Relaxed structures from a DFT study of the step Si2H6(g) → Si2H5* + H* (at the two atoms of one dimer (bare Si and bare Ge)) on otherwise H-covered Si(001)-2×1

They can include metastable forms, forms that only their symmetry keeps from distorting, and reference structures, such as a clean host or a free molecule. Many lattices were held, and may come from another functional. Learned potentials proposed many of the starting structures, and made any amorphous part.

A slab (1 Ge, 52 H and 113 Si atoms), relaxed in r2SCAN+rVV10 with the first 64 atoms held:
166
Lattice="15.3748 0 0 0 15.3748 0 0 0 23" pbc="T T F"
H 1.922 0.789 4.75
H 5.766 0.789 4.75
H 9.609 0.789 4.75
H 13.453 0.789 4.75
H 1.922 3.055 4.75
H 5.766 3.055 4.75
H 9.609 3.055 4.75
H 13.453 3.055 4.75
H 1.922 4.633 4.75
H 5.766 4.633 4.75
H 9.609 4.633 4.75
H 13.453 4.633 4.75
H 1.922 6.899 4.75
H 5.766 6.899 4.75
H 9.609 6.899 4.75
H 13.453 6.899 4.75
H 1.922 8.476 4.75
H 5.766 8.476 4.75
H 9.609 8.476 4.75
H 13.453 8.476 4.75
H 1.922 10.742 4.75
H 5.766 10.742 4.75
H 9.609 10.742 4.75
H 13.453 10.742 4.75
H 1.922 12.32 4.75
H 5.766 12.32 4.75
H 9.609 12.32 4.75
H 13.453 12.32 4.75
H 1.922 14.586 4.75
H 5.766 14.586 4.75
H 9.609 14.586 4.75
H 13.453 14.586 4.75
Si 1.922 1.922 5.718
Si 5.766 1.922 5.718
Si 9.609 1.922 5.718
Si 13.453 1.922 5.718
Si 1.922 5.766 5.718
Si 5.766 5.766 5.718
Si 9.609 5.766 5.718
Si 13.453 5.766 5.718
Si 1.922 9.609 5.718
Si 5.766 9.609 5.718
Si 9.609 9.609 5.718
Si 13.453 9.609 5.718
Si 1.922 13.453 5.718
Si 5.766 13.453 5.718
Si 9.609 13.453 5.718
Si 13.453 13.453 5.718
Si 0 1.922 7.077
Si 3.844 1.922 7.077
Si 7.687 1.922 7.077
Si 11.531 1.922 7.077
Si 0 5.766 7.077
Si 3.844 5.766 7.077
Si 7.687 5.766 7.077
Si 11.531 5.766 7.077
Si 0 9.609 7.077
Si 3.844 9.609 7.077
Si 7.687 9.609 7.077
Si 11.531 9.609 7.077
Si 0 13.453 7.077
Si 3.844 13.453 7.077
Si 7.687 13.453 7.077
Si 11.531 13.453 7.077
Si 3.877 -0.001 8.432
Si 7.654 -0.001 8.431
Si 11.565 0 8.433
Si 15.343 0 8.432
Si 3.876 3.844 8.433
Si 7.656 3.844 8.433
Si 11.564 3.844 8.434
Si 15.343 3.844 8.433
Si 3.876 7.687 8.434
Si 7.656 7.687 8.433
Si 11.565 7.687 8.434
Si 15.342 7.687 8.434
Si 3.875 11.531 8.433
Si 7.651 11.532 8.43
Si 11.562 11.531 8.433
Si 15.343 11.532 8.432
Si 9.609 0 9.703
Si 1.922 3.844 9.707
Si 9.609 3.847 9.709
Si 1.921 7.685 9.708
Si 9.611 7.686 9.707
Si 1.921 11.53 9.706
Si 9.604 11.535 9.701
Si 1.923 15.373 9.705
Si 13.455 0 9.873
Si 5.766 3.844 9.873
Si 13.454 3.844 9.875
Si 5.767 7.688 9.873
Si 13.454 7.685 9.877
Si 5.764 11.531 9.873
Si 13.454 11.533 9.871
Si 5.766 15.372 9.871
Si 1.924 1.92 11.018
Si 9.609 1.921 11.016
Si 1.92 5.764 11.025
Si 9.615 5.768 11.028
Si 1.921 9.608 11.021
Si 9.603 9.613 11.011
Si 1.922 13.452 11.02
Si 9.608 13.454 11.017
Si 5.767 1.919 11.269
Si 13.456 1.921 11.274
Si 5.769 5.767 11.273
Si 13.457 5.762 11.282
Si 5.765 9.61 11.275
Si 13.455 9.611 11.271
Si 5.766 13.452 11.274
Si 13.454 13.454 11.273
Si 0.114 1.919 12.511
Si 3.738 1.917 12.507
Si 7.797 1.919 12.508
Si 11.422 1.915 12.507
Si 0.112 5.76 12.527
Si 3.738 5.766 12.511
Si 7.798 5.767 12.516
Si 11.427 5.751 12.519
Si 0.108 9.609 12.514
Si 3.734 9.609 12.513
Si 7.797 9.611 12.513
Si 11.416 9.629 12.487
Si 0.11 13.452 12.513
Si 3.734 13.451 12.512
Si 7.798 13.453 12.512
Si 11.421 13.457 12.508
Si 3.128 -0.001 13.73
Si 8.406 0 13.729
Si 10.813 0 13.729
Si 0.735 3.833 13.734
Si 3.139 3.84 13.725
Si 8.401 3.839 13.726
Si 10.806 3.83 13.725
Si 0.721 7.688 13.733
Si 3.129 7.687 13.731
Si 8.382 7.69 13.741
Si 0.717 11.53 13.732
Si 3.125 11.53 13.732
Si 8.409 11.533 13.73
Si 10.817 11.537 13.722
Si 0.72 15.373 13.73
Ge 10.834 7.699 13.791
H 0.186 0.001 15.124
H 3.663 0.001 15.123
H 7.871 0.001 15.123
H 11.349 0 15.122
H 0.226 3.811 15.135
H 3.674 3.838 15.119
H 7.871 3.836 15.122
H 11.322 3.813 15.124
H 0.192 7.7 15.13
H 3.662 7.688 15.125
H 7.837 7.693 15.131
H 0.182 11.529 15.126
H 3.66 11.531 15.125
H 7.877 11.533 15.125
H 11.353 11.531 15.115
H 13.657 5.442 15.218
Si 11.859 7.918 15.937
H 12.759 9.102 15.856
Si 13.132 6.033 16.476
H 10.838 8.195 16.982
H 12.304 5.016 17.169
H 14.28 6.393 17.347

A slab (1 Ge, 52 H and 113 Si atoms), relaxed in rev-vdW-DF2 with the first 64 atoms held:
166
Lattice="15.3748 0 0 0 15.3748 0 0 0 23" pbc="T T F"
H 1.922 0.789 4.75
H 5.766 0.789 4.75
H 9.609 0.789 4.75
H 13.453 0.789 4.75
H 1.922 3.055 4.75
H 5.766 3.055 4.75
H 9.609 3.055 4.75
H 13.453 3.055 4.75
H 1.922 4.633 4.75
H 5.766 4.633 4.75
H 9.609 4.633 4.75
H 13.453 4.633 4.75
H 1.922 6.899 4.75
H 5.766 6.899 4.75
H 9.609 6.899 4.75
H 13.453 6.899 4.75
H 1.922 8.476 4.75
H 5.766 8.476 4.75
H 9.609 8.476 4.75
H 13.453 8.476 4.75
H 1.922 10.742 4.75
H 5.766 10.742 4.75
H 9.609 10.742 4.75
H 13.453 10.742 4.75
H 1.922 12.32 4.75
H 5.766 12.32 4.75
H 9.609 12.32 4.75
H 13.453 12.32 4.75
H 1.922 14.586 4.75
H 5.766 14.586 4.75
H 9.609 14.586 4.75
H 13.453 14.586 4.75
Si 1.922 1.922 5.718
Si 5.766 1.922 5.718
Si 9.609 1.922 5.718
Si 13.453 1.922 5.718
Si 1.922 5.766 5.718
Si 5.766 5.766 5.718
Si 9.609 5.766 5.718
Si 13.453 5.766 5.718
Si 1.922 9.609 5.718
Si 5.766 9.609 5.718
Si 9.609 9.609 5.718
Si 13.453 9.609 5.718
Si 1.922 13.453 5.718
Si 5.766 13.453 5.718
Si 9.609 13.453 5.718
Si 13.453 13.453 5.718
Si 0 1.922 7.077
Si 3.844 1.922 7.077
Si 7.687 1.922 7.077
Si 11.531 1.922 7.077
Si 0 5.766 7.077
Si 3.844 5.766 7.077
Si 7.687 5.766 7.077
Si 11.531 5.766 7.077
Si 0 9.609 7.077
Si 3.844 9.609 7.077
Si 7.687 9.609 7.077
Si 11.531 9.609 7.077
Si 0 13.453 7.077
Si 3.844 13.453 7.077
Si 7.687 13.453 7.077
Si 11.531 13.453 7.077
Si 3.876 -0.001 8.442
Si 7.654 -0.001 8.441
Si 11.565 0 8.443
Si 15.342 0 8.443
Si 3.876 3.844 8.444
Si 7.656 3.844 8.444
Si 11.563 3.844 8.446
Si 15.342 3.844 8.444
Si 3.875 7.687 8.445
Si 7.656 7.687 8.444
Si 11.565 7.687 8.445
Si 15.341 7.687 8.445
Si 3.875 11.531 8.443
Si 7.651 11.533 8.44
Si 11.562 11.531 8.444
Si 15.342 11.532 8.442
Si 1.922 -0.002 9.725
Si 9.608 0 9.723
Si 1.922 3.844 9.729
Si 9.609 3.847 9.731
Si 1.92 7.685 9.73
Si 9.61 7.686 9.729
Si 1.921 11.53 9.727
Si 9.603 11.535 9.721
Si 13.454 0 9.891
Si 5.766 3.844 9.891
Si 13.454 3.845 9.894
Si 5.766 7.688 9.891
Si 13.453 7.684 9.896
Si 5.764 11.532 9.89
Si 13.454 11.532 9.889
Si 5.766 15.373 9.888
Si 1.924 1.92 11.049
Si 9.608 1.92 11.047
Si 9.6 9.614 11.043
Si 9.608 13.454 11.048
Si 1.919 5.764 11.058
Si 9.614 5.769 11.061
Si 1.92 9.609 11.052
Si 1.921 13.452 11.051
Si 5.767 1.919 11.295
Si 13.456 1.922 11.3
Si 5.768 5.767 11.298
Si 13.457 5.762 11.311
Si 5.765 9.611 11.299
Si 13.454 9.611 11.297
Si 5.765 13.453 11.299
Si 13.454 13.453 11.299
Si 3.742 1.917 12.546
Si 7.792 1.918 12.546
Si 11.424 1.914 12.544
Si 3.742 5.766 12.549
Si 3.737 9.61 12.55
Si 11.417 9.629 12.524
Si 7.794 13.453 12.55
Si 11.424 13.458 12.547
Si 0.111 1.919 12.55
Si 0.109 5.759 12.569
Si 7.792 5.766 12.555
Si 11.429 5.751 12.561
Si 0.105 9.609 12.552
Si 7.792 9.612 12.552
Si 0.106 13.452 12.552
Si 3.737 13.452 12.551
Si 3.132 -0.001 13.78
Si 8.4 0 13.78
Si 10.817 -0.001 13.78
Si 0.734 3.832 13.786
Si 3.147 3.84 13.776
Si 8.394 3.839 13.777
Si 10.807 3.826 13.775
Si 0.72 7.69 13.783
Si 3.136 7.687 13.781
Si 8.37 7.69 13.793
Ge 10.835 7.701 13.848
Si 0.712 11.53 13.783
Si 3.13 11.531 13.781
Si 8.404 11.534 13.78
Si 10.82 11.538 13.772
Si 0.715 15.373 13.781
H 0.169 0.001 15.184
H 3.679 0.001 15.183
H 7.854 0.001 15.183
H 11.365 0.001 15.182
H 0.216 3.805 15.198
H 3.693 3.839 15.179
H 7.852 3.835 15.182
H 11.33 3.804 15.184
H 13.666 5.439 15.242
H 0.185 7.707 15.191
H 3.681 7.689 15.184
H 7.812 7.693 15.192
H 0.166 11.528 15.186
H 3.676 11.531 15.184
H 7.861 11.534 15.185
H 11.368 11.532 15.174
H 12.791 9.119 15.904
Si 11.882 7.928 15.999
Si 13.152 6.023 16.521
H 10.858 8.214 17.055
H 12.311 4.997 17.209
H 14.319 6.367 17.392

A slab (1 Ge, 52 H and 113 Si atoms), relaxed in PBEsol with the first 64 atoms held:
166
Lattice="15.3748 0 0 0 15.3748 0 0 0 23" pbc="T T F"
H 1.922 0.789 4.75
H 5.766 0.789 4.75
H 9.609 0.789 4.75
H 13.453 0.789 4.75
H 1.922 3.055 4.75
H 5.766 3.055 4.75
H 9.609 3.055 4.75
H 13.453 3.055 4.75
H 1.922 4.633 4.75
H 5.766 4.633 4.75
H 9.609 4.633 4.75
H 13.453 4.633 4.75
H 1.922 6.899 4.75
H 5.766 6.899 4.75
H 9.609 6.899 4.75
H 13.453 6.899 4.75
H 1.922 8.476 4.75
H 5.766 8.476 4.75
H 9.609 8.476 4.75
H 13.453 8.476 4.75
H 1.922 10.742 4.75
H 5.766 10.742 4.75
H 9.609 10.742 4.75
H 13.453 10.742 4.75
H 1.922 12.32 4.75
H 5.766 12.32 4.75
H 9.609 12.32 4.75
H 13.453 12.32 4.75
H 1.922 14.586 4.75
H 5.766 14.586 4.75
H 9.609 14.586 4.75
H 13.453 14.586 4.75
Si 1.922 1.922 5.718
Si 5.766 1.922 5.718
Si 9.609 1.922 5.718
Si 13.453 1.922 5.718
Si 1.922 5.766 5.718
Si 5.766 5.766 5.718
Si 9.609 5.766 5.718
Si 13.453 5.766 5.718
Si 1.922 9.609 5.718
Si 5.766 9.609 5.718
Si 9.609 9.609 5.718
Si 13.453 9.609 5.718
Si 1.922 13.453 5.718
Si 5.766 13.453 5.718
Si 9.609 13.453 5.718
Si 13.453 13.453 5.718
Si 0 1.922 7.077
Si 3.844 1.922 7.077
Si 7.687 1.922 7.077
Si 11.531 1.922 7.077
Si 0 5.766 7.077
Si 3.844 5.766 7.077
Si 7.687 5.766 7.077
Si 11.531 5.766 7.077
Si 0 9.609 7.077
Si 3.844 9.609 7.077
Si 7.687 9.609 7.077
Si 11.531 9.609 7.077
Si 0 13.453 7.077
Si 3.844 13.453 7.077
Si 7.687 13.453 7.077
Si 11.531 13.453 7.077
Si 3.879 -0.001 8.431
Si 7.653 0 8.431
Si 11.567 0 8.432
Si 15.341 0 8.432
Si 3.879 3.844 8.433
Si 7.654 3.844 8.433
Si 11.565 3.844 8.434
Si 15.34 3.844 8.433
Si 3.878 7.687 8.434
Si 7.654 7.687 8.433
Si 11.567 7.687 8.433
Si 15.34 7.687 8.433
Si 3.878 11.531 8.433
Si 7.649 11.532 8.43
Si 11.565 11.531 8.432
Si 15.341 11.532 8.431
Si 9.609 0.001 9.701
Si 1.922 3.844 9.705
Si 9.61 3.848 9.708
Si 1.921 7.685 9.706
Si 9.611 7.686 9.704
Si 1.922 11.53 9.704
Si 9.605 11.535 9.699
Si 1.923 15.373 9.702
Si 13.455 0 9.873
Si 5.766 3.844 9.874
Si 13.454 3.844 9.875
Si 5.767 7.688 9.874
Si 13.454 7.685 9.876
Si 5.765 11.531 9.874
Si 13.454 11.533 9.872
Si 5.767 15.372 9.872
Si 1.925 1.92 11.017
Si 9.61 1.921 11.017
Si 1.92 5.764 11.024
Si 9.615 5.769 11.028
Si 1.921 9.608 11.02
Si 9.604 9.613 11.011
Si 1.922 13.452 11.019
Si 9.609 13.455 11.017
Si 5.768 1.919 11.268
Si 13.456 1.921 11.272
Si 5.769 5.767 11.273
Si 13.456 5.763 11.279
Si 5.766 9.61 11.274
Si 13.455 9.611 11.268
Si 5.766 13.452 11.273
Si 13.455 13.454 11.272
Si 0.113 1.919 12.507
Si 3.739 1.918 12.504
Si 7.797 1.92 12.506
Si 11.424 1.916 12.506
Si 0.109 5.76 12.521
Si 3.738 5.766 12.509
Si 7.798 5.767 12.514
Si 11.428 5.754 12.518
Si 0.108 9.609 12.51
Si 3.734 9.609 12.51
Si 7.798 9.611 12.511
Si 11.418 9.627 12.486
Si 0.11 13.452 12.51
Si 3.735 13.452 12.509
Si 7.798 13.453 12.509
Si 11.423 13.458 12.506
Si 0.724 -0.001 13.723
Si 3.124 -0.001 13.722
Si 8.41 0 13.723
Si 10.809 0 13.723
Si 0.735 3.835 13.725
Si 3.133 3.84 13.718
Si 8.408 3.84 13.722
Si 10.806 3.832 13.721
Si 0.722 7.688 13.726
Si 3.123 7.687 13.725
Si 8.388 7.69 13.735
Si 0.722 11.53 13.725
Si 3.122 11.53 13.724
Si 8.415 11.533 13.723
Si 10.814 11.536 13.716
Ge 10.832 7.699 13.792
H 0.191 0 15.132
H 3.658 0.001 15.131
H 7.875 0.001 15.131
H 11.345 0 15.131
H 0.219 3.818 15.14
H 3.666 3.839 15.127
H 7.876 3.836 15.131
H 11.328 3.824 15.135
H 0.188 7.694 15.137
H 3.656 7.688 15.134
H 7.842 7.693 15.139
H 0.188 11.53 15.133
H 3.655 11.531 15.133
H 7.882 11.534 15.132
H 11.351 11.527 15.124
H 13.697 5.455 15.2
Si 11.843 7.906 15.946
H 12.735 9.115 15.88
Si 13.134 6.029 16.469
H 10.806 8.162 17
H 12.3 4.981 17.142
H 14.275 6.396 17.373
